Relaxed structures: amorphous SiO2/HfO2 with an oxide layer of 50% Ag and 50% Ti

Each slab has the added oxide between SiO2 below and HfO2 above. Learned potentials melted, quenched and relaxed it. DFT then relaxed only its middle, for up to 12 steps.

A slab (Ag4Hf24O106Si24Ti4), relaxed in r2SCAN:
162
Lattice="10.5 0 0 0 10.5 0 0 0 29" pbc="T T F"
O 1.223 1.496 5.439
O 0.797 4.043 5.431
O 8.543 4.627 5.407
O 10.306 6.548 5.429
O 3.434 2.932 5.723
O 5.775 4.204 5.668
O 0.224 9.252 5.767
Si 10.056 5 5.912
Si 1.808 2.898 6.047
Si 1.114 0.074 6.22
Si 7.151 4.893 6.231
O 6.842 6.506 6.263
O 2.092 7.518 6.259
Si 0.482 7.724 6.311
O 2.669 10.062 6.273
Si 4.738 3.371 6.625
O 4.549 8.046 6.569
Si 3.081 8.616 6.907
Si 5.918 7.465 7.2
O 5.706 2.26 7.396
O 10.038 4.964 7.543
O 0.391 0.531 7.588
O 1.788 3.089 7.685
O 7.397 4.171 7.678
O 6.677 8.809 7.682
O 8.363 1.619 7.773
O 4.088 4.281 7.822
O 0.072 7.45 7.887
Si 7.131 2.637 8.163
Si 9.507 0.617 8.395
O 1.87 5.605 8.547
O 5.611 6.534 8.493
O 2.691 8.867 8.473
O 8.942 9.605 8.5
Si 2.647 4.184 8.557
Si 0.286 5.98 8.568
Si 7.537 9.067 9.028
O 6.936 2.798 9.742
O 9.834 1.033 9.916
Si 3.366 9.063 9.946
O 6.849 10.275 9.922
O 2.94 3.549 9.978
O 10.163 5.813 10.039
Si 5.798 7.021 10.025
O 7.278 7.779 9.987
O 4.503 7.966 10.269
O 4.229 10.441 10.29
O 2.073 8.976 10.905
Si 5.697 10.489 11.042
O 5.758 5.937 11.184
O 0.878 2.589 11.262
Si 7.187 2.682 11.305
Si 10.068 1.662 11.381
Si 2.386 3.103 11.414
Si 9.733 6.226 11.562
O 6.146 1.462 11.749
O 8.727 2.56 11.672
O 10.252 7.777 11.713
O 8.206 5.858 11.819
O 3.447 2.086 12.076
Si 1.272 8.227 12.108
O 6.519 3.802 12.277
O 2.413 4.412 12.307
Si 6.735 5.494 12.429
O 5.73 9.625 12.403
O 2.111 6.9 12.484
O 10.223 0.678 12.62
O 0.012 5.362 12.704
Si 1.577 5.503 13.096
Ti 4.85 2.526 13.205
Ag 3.515 10.006 13.174
O 1.389 9.168 13.391
O 6.421 5.948 13.88
O 4.428 4.01 14.072
Ti 0.721 0.259 14.171
Hf 6.637 10.237 14.217
O 4.729 1.217 14.329
O 7.986 9.004 14.358
O 1.762 1.767 14.646
O 1.831 5.303 14.673
O 7.381 1.544 14.798
O 3.827 7.132 15.174
Ag 0.06 2.969 15.318
Hf 3.646 5.121 15.429
Ag 7.615 7.025 15.411
O 10.206 0.084 15.491
O 2.677 10.038 15.559
O 5.599 9.518 15.806
Ti 3.911 8.731 15.911
Ti 2.746 1.358 16.231
Si 7.385 2.321 16.21
O 8.731 3.268 16.439
O 2.952 3.433 16.504
O 6.162 3.375 16.464
Ag 9.095 9.283 16.622
O 7.332 1.13 17.426
O 1.432 1.193 17.398
O 4.221 0.79 17.54
O 4.119 5.629 17.579
O 7.672 5.794 17.739
O 4.23 8.46 17.677
O 7.462 8.632 17.8
O 0.68 5.177 17.983
Hf 5.85 9.729 17.986
Hf 5.945 4.519 18.115
Hf 9.229 4.375 18.166
Hf 2.563 4.229 18.35
O 4.491 3.383 18.925
O 9.776 2.609 18.953
O 7.423 3.462 19.003
O 2.238 7.925 19.227
O 9.562 7.912 19.174
Hf 0.729 1.184 19.3
Hf 4.076 7.13 19.323
Hf 7.657 7.208 19.291
Hf 3.971 1.521 19.387
Hf 7.926 1.573 19.35
Hf 0.643 6.818 19.406
O 2.14 2.694 19.47
O 5.792 8.316 19.579
O 5.953 0.578 19.677
O 9.434 0.275 19.826
O 5.885 5.76 19.768
O 2.449 0.225 19.878
O 2.581 5.543 19.873
O 9.345 5.473 19.874
O 0.669 1.514 21.483
O 4.176 1.51 21.478
O 7.681 1.51 21.478
O 0.679 6.766 21.492
O 4.185 6.765 21.483
O 7.68 6.763 21.487
O 0.676 4.24 21.681
O 4.179 4.237 21.669
O 7.679 4.236 21.677
O 0.674 9.485 21.684
O 4.175 9.485 21.677
O 7.679 9.482 21.679
Hf 2.425 0.102 21.966
Hf 5.928 0.099 21.96
Hf 9.425 0.103 21.967
Hf 2.43 5.356 21.967
Hf 5.929 5.354 21.965
Hf 9.427 5.355 21.973
Hf 0.675 2.767 23.067
Hf 4.177 2.767 23.059
Hf 7.676 2.763 23.064
Hf 0.676 8.018 23.077
Hf 4.178 8.016 23.07
Hf 7.677 8.015 23.073
O 2.425 1.475 23.434
O 5.928 1.471 23.429
O 9.423 1.472 23.44
O 2.435 6.724 23.442
O 5.928 6.721 23.443
O 9.426 6.723 23.449
O 2.43 3.916 23.489
O 5.924 3.913 23.49
O 9.425 3.914 23.497
O 2.426 9.167 23.497
O 5.927 9.165 23.493
O 9.425 9.166 23.501

A slab (Ag4Hf24O106Si24Ti4), relaxed in r2SCAN:
162
Lattice="10.5 0 0 0 10.5 0 0 0 28" pbc="T T F"
O 4.267 8.167 5.022
O 5.078 5.465 5.076
O 4.216 2.88 5.151
O 3.462 0.288 5.265
O 1.594 2.156 5.544
O 9.48 2.924 5.462
O 6.843 3.628 5.515
Si 5.203 6.975 5.701
O 1.657 8.867 5.661
Si 3.172 1.799 5.822
Si 5.261 3.991 5.776
O 6.788 7.422 5.804
Si 3.259 9.254 5.772
O 10.28 0.239 5.898
O 8.656 5.58 5.985
O 9.494 8.159 6.034
Si 0.085 1.847 6.094
Si 8.335 3.964 6.089
Si 0.212 9.227 6.385
Si 8.275 7.118 6.465
O 4.516 6.729 7.141
O 3.715 9.208 7.343
O 3.427 1.845 7.433
O 4.916 3.97 7.388
O 0.013 2.103 7.695
O 8.313 3.641 7.67
O 0.502 9.185 8.003
O 8.092 7.309 8.086
Si 3.869 7.798 8.141
Si 4.4 2.756 8.361
Si 9.313 2.744 8.563
O 2.362 7.375 8.569
O 5.733 1.923 8.756
O 8.352 1.504 9.115
O 10.408 6.77 9.082
Si 0.968 8.022 9.065
Si 8.813 6.777 9.365
O 8.053 5.383 9.526
O 4.655 7.71 9.568
O 3.851 3.298 9.767
Si 6.922 1.847 9.872
O 9.745 3.547 9.897
O 0.966 8.757 10.487
Ag 10.183 0.22 10.626
Si 8.439 4.268 10.594
O 7.191 3.259 10.665
O 8.493 7.558 10.739
O 3.451 5.605 10.837
Si 4.188 7.054 11.007
O 6.671 0.812 11.063
Si 3.54 4.021 11.2
O 2.182 3.247 11.634
O 3.21 8.066 11.776
O 8.752 5.098 11.941
O 5.519 6.786 11.925
Si 8.949 6.749 12.086
O 10.313 2.136 12.223
Ti 1.456 8.279 12.337
O 6.42 9.186 12.283
O 10.412 7.171 12.422
Si 7.121 0.121 12.465
O 4.508 3.869 12.502
O 8.722 10.463 12.644
Si 0.988 3.127 12.699
Si 6.38 7.726 12.901
O 0.594 4.673 13.025
O 1.118 9.894 12.988
O 7.852 7.095 13.204
Hf 10.2 0.673 13.822
O 6.527 0.822 13.807
O 1.828 7.078 13.902
O 1.267 2.342 14.166
Ag 8.932 4.044 14.245
Si 1.031 5.713 14.246
Ti 4.834 3.919 14.34
O 5.891 7.79 14.427
O 6.559 3.27 14.599
O 8.732 1.792 14.877
Si 7.104 1.753 15.03
O 2.135 4.73 14.966
O 10.203 5.808 15.199
O 4.809 5.432 15.266
O 3.912 2.649 15.369
Ag 7.226 5.807 15.441
Ag 2.105 8.876 15.358
O 10.47 9.952 15.385
Si 6.237 8.762 15.669
O 4.972 9.752 15.747
Ti 2.058 3.096 15.776
O 7.665 9.422 15.958
O 6.526 1.484 16.555
O 1.245 1.706 16.846
O 5.855 7.699 16.964
Hf 9.602 9.243 16.986
O 0.676 4.042 17.066
O 8.481 7.311 17.072
O 0.467 7.63 17.07
O 3.273 4.091 17.25
O 8.692 4.051 17.244
O 3.257 7.644 17.243
O 5.816 4.179 17.258
Hf 9.925 5.847 17.296
O 3.619 0.683 17.439
Hf 4.558 5.857 17.376
O 9.166 0.827 17.456
Hf 4.694 2.46 17.488
Hf 4.419 9.344 17.611
Ti 9.958 2.523 17.706
O 0.768 9.659 18.389
Hf 7.417 0.731 18.574
Hf 1.94 0.789 18.649
Hf 1.769 7.765 18.648
Hf 7.233 4.184 18.705
Hf 7.249 7.645 18.659
O 6.067 9.611 18.675
Hf 1.932 4.214 18.773
O 5.998 6.022 18.837
O 6.078 2.286 18.94
O 0.758 5.916 18.86
O 8.545 9.33 19.011
O 0.652 2.463 19.129
O 3.297 5.869 19.103
O 8.54 5.896 19.136
O 3.295 2.498 19.158
O 8.564 2.493 19.168
O 3.127 9.403 19.21
O 2.126 0.684 20.802
O 7.375 0.681 20.802
O 2.126 4.182 20.803
O 7.373 4.183 20.804
O 2.126 7.683 20.801
O 7.376 7.679 20.801
O 4.653 0.684 21.003
O 9.906 0.68 21.002
O 4.653 4.186 21.002
O 9.903 4.178 21.003
O 4.654 7.684 21
O 9.904 7.681 20.999
Hf 3.543 2.434 21.286
Hf 8.793 2.429 21.288
Hf 3.542 5.935 21.287
Hf 8.793 5.93 21.286
Hf 3.543 9.432 21.287
Hf 8.794 9.431 21.286
Hf 0.882 0.679 22.389
Hf 6.128 0.682 22.389
Hf 0.879 4.178 22.389
Hf 6.128 4.183 22.39
Hf 0.878 7.679 22.388
Hf 6.131 7.682 22.388
O 2.177 2.431 22.76
O 4.983 2.435 22.815
O 7.423 2.431 22.758
O 10.236 2.428 22.814
O 2.177 5.933 22.76
O 4.986 5.936 22.814
O 7.427 5.934 22.761
O 10.236 5.929 22.811
O 2.177 9.431 22.76
O 4.985 9.432 22.813
O 7.426 9.434 22.758
O 10.236 9.429 22.813

A slab (Ag4Hf24O106Si24Ti4), relaxed in r2SCAN:
162
Lattice="10.5 0 0 0 10.5 0 0 0 29" pbc="T T F"
O 6.141 0.869 5.32
O 4.824 8.987 5.441
O 6.362 3.542 5.547
O 5.346 5.989 5.498
O 8.602 1.873 5.607
O 3.577 0.885 5.941
Si 7.016 2.098 5.947
Si 4.957 0.007 6.048
O 0.947 1.643 6.081
O 10.083 3.88 6.07
O 9.335 6.486 6.131
Si 5.143 7.518 6.108
O 1.465 5.712 6.175
Si 9.977 2.309 6.416
Si 5.979 4.816 6.477
Si 10.425 5.354 6.626
O 6.708 7.78 6.588
O 1.809 9.721 6.733
Si 2.174 0.802 6.761
Si 7.979 6.825 7.006
O 3.753 7.246 6.971
O 7.331 5.355 7.196
Si 2.366 6.455 7.325
O 6.782 2.084 7.56
O 5.356 10.391 7.646
O 5.014 4.557 7.757
O 1.222 7.476 7.87
O 9.706 1.882 7.962
Si 1.21 9.049 8.08
O 10.347 5.186 8.242
O 8.545 7.534 8.326
Si 6.513 0.741 8.417
O 2.41 1.189 8.357
O 10.334 9.829 8.356
O 7.905 10.429 8.435
O 2.702 5.34 8.452
Si 9.359 0.531 8.797
Si 4.13 4.897 9.073
O 2.202 9.284 9.331
Si 2.458 0.316 9.75
Si 10.332 5.186 9.845
O 6.167 1.34 9.897
Si 8.347 7.236 9.875
O 4.685 6.126 9.965
O 3.971 3.697 10.148
O 8.817 5.7 10.195
O 6.803 7.437 10.157
O 9.304 0.886 10.365
O 0.116 3.692 10.411
O 3.863 0.352 10.485
Ag 7.096 3.59 10.567
O 0.791 6.183 10.709
O 9.217 8.328 10.673
O 1.33 0.723 10.817
Si 5.807 6.534 11.077
Si 5.186 0.938 11.152
Si 10.395 0.753 11.559
Si 3.781 3.501 11.786
O 6.556 5.312 11.777
O 4.81 2.233 12.038
O 2.22 3.104 11.982
Si 0.635 3.416 11.951
O 5.929 10.309 11.994
O 5.306 7.691 12.121
Si 9.289 8.566 12.28
Si 0.727 6.226 12.369
O 10.359 2.088 12.468
O 10.088 9.965 12.471
O 0.213 4.718 12.808
O 4.131 4.659 12.827
O 7.771 8.652 12.842
Si 6.165 8.905 12.781
O 10.127 7.323 12.875
O 2.166 6.465 12.961
Ag 6.666 4.801 14.014
Ti 3.507 5.892 14.177
O 5.548 9.138 14.26
O 5.015 6.648 14.755
O 2.7 7.926 14.911
O 3.928 1.329 15.085
Hf 3.775 9.859 15.142
O 7.597 7.075 15.284
O 3.226 4.649 15.496
O 10.324 9.055 15.517
Ti 6.113 7.823 15.808
O 6.238 3.967 16.055
Ti 1.371 8.011 16.112
Hf 4.305 3.032 16.178
O 10.332 6.703 16.18
Ti 8.962 8.149 16.326
O 7.365 9.257 16.466
O 2.253 9.764 16.483
O 4.886 9.741 16.707
Ag 10.219 0.514 16.997
O 2.828 2.511 17.478
O 1.843 6.887 17.544
O 5.552 6.965 17.451
O 8.18 1.317 17.648
O 5.13 1.61 17.703
Hf 6.738 5.091 17.695
O 8.221 6.638 17.703
Hf 6.622 0.151 17.858
O 4.669 4.416 17.897
Hf 10.137 5.68 17.919
Hf 3.244 0.346 17.994
O 8.749 4.181 17.959
O 9.51 8.778 18.06
O 1.046 4.319 18.343
Hf 2.889 5.277 18.338
O 1.355 0.605 18.543
O 3.801 9.335 19.118
Hf 8.32 2.567 19.226
O 6.731 9.132 19.175
Hf 1.554 2.507 19.298
O 6.655 3.865 19.302
Hf 5.031 7.834 19.329
Hf 4.853 2.877 19.417
Hf 8.339 7.817 19.387
Ag 1.185 8.82 19.386
O 3.494 6.547 19.721
O 10.009 6.549 19.727
O 6.669 1.341 19.774
O 3.363 1.399 19.835
O 10.142 1.988 19.802
O 3.113 3.912 19.819
O 6.709 6.58 19.822
O 1.468 2.581 21.466
O 4.962 2.584 21.464
O 8.47 2.581 21.463
O 1.467 7.83 21.461
O 4.962 7.833 21.461
O 8.47 7.831 21.459
O 1.471 0.054 21.656
O 4.97 0.058 21.655
O 8.471 0.056 21.657
O 1.473 5.303 21.657
O 4.97 5.307 21.656
O 8.472 5.305 21.651
Hf 3.22 1.175 21.949
Hf 6.721 1.173 21.947
Hf 10.222 1.172 21.949
Hf 3.22 6.424 21.947
Hf 6.722 6.423 21.942
Hf 10.223 6.422 21.944
Hf 4.97 3.84 23.047
Hf 8.472 3.839 23.044
Hf 1.47 9.086 23.046
Hf 4.97 9.089 23.045
Hf 8.471 9.085 23.044
Hf 1.471 3.837 23.05
O 3.219 2.548 23.421
O 6.72 2.548 23.415
O 10.221 2.545 23.419
O 3.218 7.797 23.417
O 6.721 7.797 23.41
O 10.22 7.794 23.413
O 3.223 4.99 23.477
O 6.723 4.989 23.471
O 10.22 4.988 23.473
O 3.221 10.239 23.475
O 6.72 10.237 23.474
O 10.221 10.236 23.476

A slab (Ag4Hf24O106Si24Ti4), relaxed in r2SCAN:
162
Lattice="10.5 0 0 0 10.5 0 0 0 29" pbc="T T F"
O 1.266 4.502 5.332
O 0.423 7.21 5.44
O 9.204 5.132 5.509
O 2.024 1.841 5.657
O 6.231 4.824 5.697
O 1.295 9.807 5.725
O 7.524 7.031 5.766
O 6.347 9.361 5.847
Si 0.225 5.643 5.896
O 9.134 9.117 5.88
O 3.734 3.728 6.041
Si 7.704 5.474 6.103
Si 2.143 3.384 6.161
Si 0.193 8.676 6.165
O 3.873 10.435 6.249
Si 7.675 8.526 6.327
Si 2.305 0.413 6.391
Si 4.957 4.532 6.725
Si 5.14 9.681 6.922
O 4.251 5.845 7.364
O 0.579 5.734 7.49
O 1.551 3.405 7.703
O 7.866 5.01 7.652
O 4.654 8.32 7.661
O 0.396 8.59 7.757
O 5.615 3.677 7.942
O 2.048 0.667 7.974
O 7.579 8.41 7.952
O 5.914 10.472 8.124
O 7.849 2.363 8.391
Si 7.139 3.821 8.471
Si 4.088 7.032 8.451
Si 1.022 4.642 8.615
O 2.556 7.418 8.801
Si 7.001 9.549 8.947
Si 1.189 8.236 9.105
O 8.325 10.417 9.222
O 10.41 1.418 9.296
Si 1.376 0.683 9.425
Si 8.779 1.436 9.399
O 10.196 4.669 9.599
O 2.185 4.827 9.776
O 4.891 6.664 9.796
O 0.123 7.324 9.899
O 1.338 9.623 9.92
O 7.124 4.263 10.014
O 6.309 9.103 10.332
O 2.394 1.457 10.387
Si 10.137 5.983 10.616
O 8.361 1.85 10.893
O 8.633 6.113 11.172
Si 2.124 4.988 11.422
Si 7.49 4.983 11.384
Si 4.842 6.495 11.401
O 4.168 10.29 11.539
Si 3.39 1.234 11.679
Si 5.502 9.402 11.723
O 4.464 2.373 11.822
O 0.738 5.755 11.781
O 6.132 5.665 11.928
O 3.47 5.779 11.852
O 4.921 7.916 12.176
Si 8.696 2.381 12.346
O 2.043 3.692 12.358
O 8.081 3.917 12.479
O 10.29 2.335 12.572
O 2.241 1.193 12.898
O 6.537 9.864 12.859
Si 1.3 2.494 13.137
Ag 5.016 3.545 13.376
O 7.879 1.646 13.524
Ag 5.16 7.497 14.596
Ti 7.173 10.344 14.559
O 1.201 2.761 14.754
O 6.176 4.659 14.755
Hf 7.48 3.155 15.013
O 1.053 5.885 15.23
O 8.48 9.208 15.191
O 9.152 3.981 15.381
O 5.732 9.747 15.451
O 0.166 0.101 15.735
O 3.278 1.041 15.665
O 3.131 8.575 15.739
O 7.61 1.191 15.851
O 4.011 5.86 15.921
Ti 1.549 1.259 16.012
Ag 8.363 6.677 16.122
Hf 0.426 4.332 16.22
Si 9.611 9.531 16.347
Hf 2.343 6.851 16.36
Ti 5.543 5.069 16.58
Hf 4.091 10.014 16.637
O 10.377 8.143 16.705
O 6.618 3.24 16.848
O 1.049 2.533 17.24
O 6.355 6.603 17.196
O 1.883 5.158 17.566
O 9.758 5.287 17.711
O 8.845 10.2 17.712
O 2.139 0.207 17.827
Hf 7.358 1.517 17.821
O 5.532 0.647 17.883
O 5.078 4.781 18.305
O 1.89 7.654 18.28
Ti 10.475 7.149 18.462
O 4.127 8.909 18.498
O 8.735 7.529 18.624
O 8.303 2.857 18.92
Hf 1.687 1.97 19.124
Hf 5.801 6.5 19.181
O 3.152 3.233 19.439
Hf 2.04 9.424 19.424
Hf 9.197 4.458 19.503
Hf 2.26 4.985 19.51
O 0.507 3.482 19.64
O 6.648 8.421 19.59
Hf 8.645 9.258 19.576
Hf 5.4 10.026 19.573
Ag 5.471 3.074 19.712
O 0.129 8.661 19.666
O 7.314 0.457 19.866
O 0.623 0.566 20.037
O 7.38 5.629 19.994
O 0.355 5.963 19.999
O 3.853 6.173 20.047
O 3.612 0.442 20.086
O 2.07 4.575 21.666
O 5.573 4.566 21.67
O 9.069 4.57 21.667
O 2.064 9.821 21.666
O 5.571 9.817 21.672
O 9.061 9.82 21.67
O 2.07 1.845 21.868
O 5.57 1.842 21.875
O 9.068 1.845 21.87
O 2.068 7.097 21.852
O 5.567 7.091 21.86
O 9.065 7.095 21.856
Hf 0.316 5.98 22.145
Hf 0.317 0.731 22.156
Hf 3.818 0.731 22.162
Hf 7.319 0.728 22.163
Hf 3.815 5.978 22.15
Hf 7.317 5.976 22.15
Hf 2.066 8.561 23.246
Hf 9.066 8.559 23.249
Hf 2.07 3.317 23.252
Hf 5.571 3.313 23.257
Hf 9.071 3.316 23.254
Hf 5.568 8.558 23.25
O 0.319 4.606 23.618
O 3.817 4.604 23.622
O 7.322 4.603 23.625
O 0.313 9.85 23.621
O 3.812 9.849 23.624
O 7.315 9.847 23.63
O 0.321 2.165 23.683
O 3.819 2.165 23.689
O 7.321 2.163 23.691
O 0.318 7.409 23.672
O 3.814 7.409 23.676
O 7.316 7.407 23.677

A slab (Ag4Hf24O106Si24Ti4), relaxed in r2SCAN:
162
Lattice="10.5 0 0 0 10.5 0 0 0 29" pbc="T T F"
O 4.432 2.27 5.348
O 1.666 3.479 5.465
O 6.175 0.134 5.634
O 9.395 3.806 5.693
O 7.003 2.709 5.766
O 8.606 9.774 6.017
Si 5.783 1.675 6.075
Si 3.135 2.977 6.081
O 7.207 5.324 6.308
O 6.801 7.912 6.29
O 0.163 8.031 6.34
Si 0.353 3.848 6.417
Si 7.929 3.869 6.419
Si 7.053 9.508 6.46
O 0.58 0.2 6.574
O 3.737 4.37 6.646
O 2.503 6.864 6.793
Si 10.016 9.482 6.757
O 0.433 5.36 7.033
O 2.725 1.775 7.087
Si 6.63 6.561 7.195
Si 0.928 6.899 7.246
Si 3.577 5.791 7.392
O 5.041 6.431 7.484
Si 1.262 1.297 7.576
O 0.365 2.667 7.563
O 5.627 1.62 7.71
O 8.175 3.65 8.006
O 6.676 9.743 8.033
O 9.646 9.429 8.325
O 7.392 6.573 8.64
Si 6.426 0.661 8.768
O 2.892 5.455 8.824
O 0.65 7.372 8.802
O 1.536 0.612 9.005
O 7.923 1.244 9.03
Si 7.944 2.843 9.418
Si 10.264 8.533 9.5
O 5.606 0.377 10.089
Si 7.71 6.929 10.209
O 8.933 7.989 10.182
O 6.625 3.269 10.27
O 9.235 2.873 10.449
Si 3.285 5.777 10.368
O 3.783 7.343 10.515
Si 1.545 0.232 10.55
O 4.6 4.846 10.561
O 0.668 9.322 10.608
O 4.222 2.161 10.848
O 6.366 7.505 10.817
Ag 0.162 4.721 10.933
Si 5.155 3.447 11.091
O 2.96 0.015 11.206
O 0.81 1.457 11.285
Ag 7.242 9.868 11.335
Si 4.526 0.538 11.403
O 2.05 5.563 11.351
O 8.379 5.933 11.404
Si 9.807 1.855 11.63
Si 4.939 7.816 11.595
O 4.964 9.398 11.841
O 9.027 0.483 12.008
Ag 1.772 7.627 12.298
O 5.23 3.619 12.723
O 8.44 8.265 12.681
O 5.127 1.02 12.9
Si 8.732 6.656 12.881
O 4.835 6.981 12.937
O 9.839 2.726 12.983
O 7.293 2.498 13.412
O 10.257 6.637 13.486
Ti 9.076 9.742 13.528
Si 5.694 2.35 13.621
O 0.286 9.406 13.854
Si 8.716 2.435 14.113
O 7.75 6.153 14.061
Ag 3.594 7.283 14.467
O 8.651 0.865 14.692
O 8.988 3.648 15.145
Hf 0.438 7.795 15.126
O 5.427 2.315 15.226
O 8.59 8.838 15.232
O 0.347 1.529 15.53
Hf 7.833 6.977 15.822
O 2.216 7.471 16.02
O 3.08 1.995 16.251
O 9.804 6.631 16.323
O 6.082 7.591 16.387
Hf 9.472 0.238 16.491
Si 4.643 2.152 16.649
Ti 1.38 2.111 16.781
O 0.008 9.03 16.82
Ti 9.274 3.861 16.888
O 8.568 2.198 17.221
O 7.964 5.098 17.299
O 0.621 3.701 17.376
O 5.003 0.837 17.563
O 4.858 3.428 17.595
O 0.583 0.856 17.889
O 4.447 6.025 17.964
O 1.064 6.063 18.017
Hf 2.767 7.169 18.011
O 8.126 10.468 18.044
O 8.018 7.409 18.322
Hf 5.868 7.5 18.316
Hf 10.133 7.509 18.265
O 4.15 8.666 18.406
O 1.488 8.488 18.867
Hf 8.021 2.107 19.164
O 9.359 3.712 19.229
Hf 4.585 4.45 19.265
Hf 4.697 10.419 19.28
O 2.754 3.558 19.371
Hf 1.126 4.642 19.418
Hf 7.989 5.271 19.384
O 6.688 3.642 19.469
Hf 0.911 10.249 19.503
O 6.29 8.994 19.64
O 9.701 8.93 19.722
Ti 8.022 9.658 19.659
O 2.796 0.521 19.839
O 6.463 0.946 19.948
O 2.711 6.077 19.905
O 6.167 6.118 19.878
O 9.821 6.154 19.902
O 9.555 0.955 20
O 1.013 4.91 21.562
O 4.512 4.913 21.56
O 8.022 4.912 21.562
O 1.014 10.16 21.561
O 4.516 10.164 21.561
O 8.022 10.16 21.562
O 1.014 2.189 21.758
O 4.511 2.191 21.754
O 8.011 2.189 21.759
O 1.01 7.438 21.761
O 4.51 7.44 21.758
O 8.008 7.438 21.76
Hf 2.762 1.077 22.045
Hf 6.26 1.079 22.046
Hf 9.762 1.075 22.045
Hf 2.759 6.328 22.047
Hf 6.258 6.327 22.048
Hf 9.76 6.325 22.048
Hf 1.013 3.662 23.146
Hf 4.511 3.663 23.145
Hf 8.014 3.662 23.146
Hf 1.011 8.913 23.147
Hf 4.511 8.913 23.146
Hf 8.011 8.912 23.147
O 2.761 4.958 23.519
O 6.262 4.956 23.517
O 9.764 4.957 23.521
O 2.761 10.208 23.518
O 6.263 10.207 23.516
O 9.763 10.206 23.519
O 2.763 2.516 23.571
O 6.259 2.517 23.571
O 9.763 2.516 23.569
O 2.762 7.768 23.572
O 6.257 7.766 23.574
O 9.759 7.766 23.572

A slab (Ag4Hf24O106Si24Ti4), relaxed in r2SCAN:
162
Lattice="10.5 0 0 0 10.5 0 0 0 29" pbc="T T F"
O 7.487 4.775 5.436
O 4.785 4.361 5.546
O 6.222 2.207 5.708
O 2.153 3.563 5.905
O 9.976 4.324 5.87
O 9.567 6.902 5.902
Si 6.265 3.812 5.995
O 1.538 8.068 6.122
O 0.274 1.742 6.195
Si 8.825 5.439 6.199
O 9.984 9.557 6.29
O 6.051 10.086 6.269
O 8.296 1.01 6.362
Si 0.625 3.317 6.44
Si 3.409 4.463 6.428
O 2.889 5.972 6.45
O 4.306 8.141 6.526
Si 10.488 8.053 6.639
Si 6.728 1.001 6.692
Si 9.77 0.587 6.783
Si 2.859 7.511 6.89
Si 5.507 8.925 7.272
O 6.395 3.799 7.615
O 8.242 5.737 7.686
O 6.797 7.999 7.71
O 0.604 3.731 7.994
O 3.838 4.085 7.963
O 6.477 1.127 8.32
O 0.049 7.833 8.291
O 9.853 0.628 8.39
Si 7.15 6.618 8.503
O 2.609 7.785 8.474
Si 5.287 4.387 8.624
O 4.895 9.647 8.59
O 5.663 5.964 8.691
Si 1.266 8.07 9.312
Si 5.495 0.442 9.398
Si 0.907 3.254 9.561
Si 10.497 0.309 9.816
O 4.196 1.334 9.807
O 1.087 9.602 9.841
O 7.674 7.003 9.995
O 0.734 1.718 10.103
O 2.436 3.493 10.066
O 5.096 3.736 10.102
O 10.253 4.105 10.338
Si 3.834 2.766 10.519
O 1.207 6.935 10.452
O 6.538 0.249 10.636
O 9.269 10.47 10.815
O 8.264 2.372 10.939
Si 7.937 0.787 11.314
Si 9.041 3.723 11.349
O 7.956 4.909 11.481
Si 7.98 6.544 11.524
Si 0.58 6.974 11.931
O 9.48 7.008 11.919
O 3.764 2.484 12.118
O 1.131 8.386 12.491
O 7.031 7.144 12.672
O 9.792 3.624 12.813
O 1.055 5.666 12.787
O 7.782 0.645 12.89
O 2.018 0.243 13.446
Ti 3.218 1.635 13.634
Ag 6.675 2.241 13.638
Si 0.582 4.314 13.551
Si 1.157 9.399 13.732
O 1.721 3.18 13.818
O 4.77 0.696 13.911
O 4.853 6.26 13.858
Si 6.126 7.161 14.058
O 10.161 9.743 14.329
Ag 9.18 1.398 14.401
O 5.737 8.726 14.44
Ag 3.173 7.136 14.599
O 5.937 3.807 14.722
Ag 8.27 4.186 14.98
O 1.596 8.453 15.009
O 0.188 4.554 15.115
Si 5.303 10.143 15.09
O 7.073 6.602 15.331
O 3.314 2.44 15.472
Ti 1.445 3.113 15.843
O 6.61 0.253 15.872
O 0.238 1.806 15.867
Ti 4.844 3.637 16.019
Hf 10.436 8.862 16.108
O 3.993 10.157 16.076
O 3.669 5.041 16.477
O 9.493 7.262 16.744
Hf 7.17 6.163 17.241
O 5.3 2.129 17.326
O 1.324 4.311 17.396
O 6.007 4.499 17.355
O 1.223 9.773 17.378
O 9.044 9.971 17.377
O 1.901 1.892 17.637
O 8.729 2.042 17.612
O 8.821 4.9 17.583
O 1.917 7.047 17.598
O 5.264 7.057 17.597
Hf 3.681 0.803 17.702
Hf 7.064 0.812 17.75
Hf 0.132 5.948 17.843
Hf 0.015 1.037 17.887
Ti 3.59 6.226 17.872
O 5.359 10.144 18.202
O 7.397 7.596 18.738
Hf 1.886 3.38 19.139
Hf 5.449 3.52 19.095
Hf 8.712 3.521 19.106
Hf 5.516 8.473 19.127
Hf 1.836 8.711 19.088
Hf 8.951 8.845 19.14
O 0.038 7.579 19.215
O 6.989 2.296 19.32
O 3.702 2.448 19.272
O 3.547 5.002 19.345
O 3.632 7.735 19.323
O 0.056 2.422 19.355
O 3.109 10.305 19.392
O 7.35 10.118 19.531
O 0.096 4.925 19.581
O 7.082 4.885 19.605
O 0.053 10.206 19.581
O 1.834 3.784 21.199
O 5.337 3.781 21.198
O 8.831 3.783 21.197
O 1.838 9.034 21.203
O 5.332 9.033 21.197
O 8.833 9.032 21.2
O 1.834 1.062 21.395
O 5.332 1.061 21.396
O 8.834 1.059 21.394
O 1.835 6.312 21.394
O 5.334 6.31 21.392
O 8.835 6.311 21.394
Hf 0.083 5.199 21.681
Hf 3.584 5.198 21.68
Hf 7.083 5.198 21.68
Hf 0.084 10.449 21.684
Hf 3.583 10.447 21.685
Hf 7.082 10.448 21.682
Hf 1.834 2.535 22.784
Hf 5.333 2.535 22.785
Hf 8.832 2.536 22.782
Hf 1.836 7.783 22.786
Hf 5.334 7.784 22.782
Hf 8.834 7.784 22.785
O 0.083 1.39 23.209
O 3.582 1.388 23.211
O 7.084 1.389 23.206
O 0.081 3.831 23.155
O 3.585 3.83 23.156
O 7.084 3.832 23.158
O 0.085 6.639 23.208
O 3.585 6.637 23.207
O 7.084 6.639 23.206
O 0.083 9.08 23.16
O 3.587 9.079 23.162
O 7.081 9.081 23.157
